Relaxed structures from a DFT study of the aqueous oxidation of the Si-Si bond of SiH(OH)-Si on an edge of a ten-atom cage cut from silicon and capped with H, as on a (100) face (a cluster model of silicon) by H2O2; 3 further explicit waters, multistep oxidation

They can include metastable forms and fragments. Learned potentials proposed many of the starting structures.

The reactants' complex (24 H, 6 O and 10 Si atoms, singlet), relaxed in B3LYP-D4 in a continuum of water:
40
pbc="F F F"
O 1.585 0.022 -1.268
Si 0.812 1.293 -0.49
Si 0.926 0.871 1.813
Si -0.109 -1.185 2.268
Si -2.33 -1.139 1.508
Si -3.469 0.544 2.687
Si -2.466 2.628 2.282
Si -0.22 2.571 2.96
Si -2.553 3.096 -0.016
Si -1.422 1.417 -1.205
Si -2.446 -0.653 -0.787
O 1.055 -2.734 -1.055
O 1.388 -3.064 -2.419
O 4.032 -3.146 -2.214
O 4.157 -0.841 -0.768
O 1.082 -0.664 -3.764
H 1.417 -0.091 -2.25
H 1.515 2.568 -0.811
H 2.352 0.837 2.25
H -0.105 -1.428 3.738
H 0.644 -2.293 1.623
H -2.978 -2.456 1.777
H -4.896 0.587 2.261
H -3.436 0.247 4.147
H -3.188 3.691 3.04
H 0.421 3.888 2.692
H -0.139 2.314 4.425
H -3.971 3.158 -0.468
H -1.928 4.42 -0.287
H -1.462 1.716 -2.667
H -1.782 -1.72 -1.582
H -3.877 -0.601 -1.198
H 1.191 -1.756 -1.023
H 2.387 -3.171 -2.378
H 4.168 -2.324 -1.674
H 4.355 -3.873 -1.66
H 4.774 -0.176 -1.109
H 3.259 -0.469 -0.934
H 1.096 -1.598 -3.447
H 0.157 -0.486 -3.996

The products' complex (24 H, 6 O and 10 Si atoms, singlet), relaxed in B3LYP-D4 in a continuum of water:
40
pbc="F F F"
O -1.287 1.378 -2.128
Si -1.665 0.889 -0.597
Si -0.732 2.43 0.897
Si 1.599 2.525 0.625
Si 2.69 0.62 1.456
Si 2.101 0.307 3.707
Si -0.212 -0.055 3.874
Si -1.321 1.865 3.099
Si -0.793 -1.981 2.662
Si -0.163 -1.792 0.404
Si 2.14 -1.333 0.278
O 1.179 0.665 -3.153
O -1.054 -0.605 -0.316
O -2.015 -2.275 -3.304
O -2.768 0.238 -3.997
O 0.683 -2.004 -3.503
H 0.345 0.995 -2.745
H -3.142 0.783 -0.483
H -1.303 3.774 0.587
H 1.922 2.705 -0.818
H 2.121 3.713 1.357
H 4.162 0.845 1.354
H 2.478 1.509 4.502
H 2.842 -0.86 4.261
H -0.58 -0.257 5.306
H -0.969 2.998 4
H -2.796 1.669 3.176
H -0.082 -3.149 3.256
H -2.259 -2.229 2.77
H -0.461 -3.062 -0.313
H 2.849 -2.477 0.92
H 2.601 -1.242 -1.134
H 1.875 0.883 -2.515
H -1.025 -2.213 -3.316
H -2.248 -2.385 -2.37
H -2.472 0.411 -4.904
H -1.845 1.004 -2.876
H -2.527 -0.709 -3.815
H 1.209 -2.517 -2.872
H 0.923 -1.058 -3.334

An intermediate (24 H, 6 O and 10 Si atoms, singlet), relaxed in B3LYP-D4 in a continuum of water:
40
pbc="F F F"
O -1.147 1.963 -2.214
Si -0.951 0.609 -1.156
Si 0.961 -0.756 -0.826
Si 1.882 -0.571 1.323
Si 0.216 -1.034 2.913
Si -0.5 -3.25 2.608
Si -1.415 -3.506 0.461
Si 0.246 -2.974 -1.11
Si -3.254 -2.058 0.269
Si -2.545 0.165 0.525
Si -1.644 0.383 2.679
O -0.807 3.096 0.191
O -0.035 1.879 -0.039
O 0.994 3.373 -3.146
O 4.21 1.544 -1.012
O 2.047 2.99 -0.833
H -1.732 1.766 -2.961
H -1.556 -0.347 -2.205
H 2.024 -0.488 -1.844
H 2.996 -1.545 1.523
H 2.447 0.785 1.564
H 0.782 -0.9 4.29
H 0.649 -4.185 2.784
H -1.52 -3.602 3.637
H -1.852 -4.922 0.275
H -0.278 -3.183 -2.49
H 1.385 -3.921 -0.929
H -3.907 -2.255 -1.057
H -4.258 -2.434 1.307
H -3.754 1.039 0.409
H -2.64 0 3.723
H -1.243 1.788 2.966
H -1.116 3.299 -0.717
H 1.751 3.221 -1.784
H 0.162 2.9 -2.883
H 0.729 4.288 -3.325
H 4.031 0.692 -1.443
H 4.557 1.309 -0.136
H 2.864 2.393 -0.889
H 1.218 2.447 -0.449

An intermediate (24 H, 6 O and 10 Si atoms, singlet), relaxed in B3LYP-D4 in a continuum of water:
40
pbc="F F F"
O -1.849 -2.243 -0.386
Si -0.921 -0.878 0.626
Si 0.897 -1.012 -0.876
Si 1.265 1.009 -2.016
Si 1.934 2.724 -0.564
Si 3.913 2.077 0.519
Si 3.545 0.101 1.729
Si 2.888 -1.581 0.236
Si 1.783 0.417 3.24
Si -0.182 0.965 2.069
Si 0.244 3.025 1.033
O -3.42 -0.106 -0.385
O -2.211 0.252 0.424
O -4.104 -3.124 0.693
O -2.164 -2.041 -2.98
O -2.838 0.593 -2.983
H -2.709 -2.573 0.013
H -0.932 -1.869 1.741
H 0.685 -2.06 -1.92
H 0.027 1.43 -2.732
H 2.311 0.788 -3.056
H 2.178 3.974 -1.344
H 4.358 3.16 1.442
H 5 1.869 -0.479
H 4.801 -0.305 2.428
H 3.953 -1.804 -0.783
H 2.706 -2.865 0.971
H 2.156 1.473 4.226
H 1.597 -0.846 4.015
H -1.202 1.226 3.137
H -0.978 3.538 0.346
H 0.669 4.079 2
H -4.079 0.456 0.06
H -3.949 -3.687 1.468
H -4.614 -2.37 1.031
H -1.314 -2.209 -3.415
H -1.984 -2.154 -1.384
H -2.349 -1.077 -3.122
H -2.051 1.16 -2.995
H -3.061 0.486 -2.028
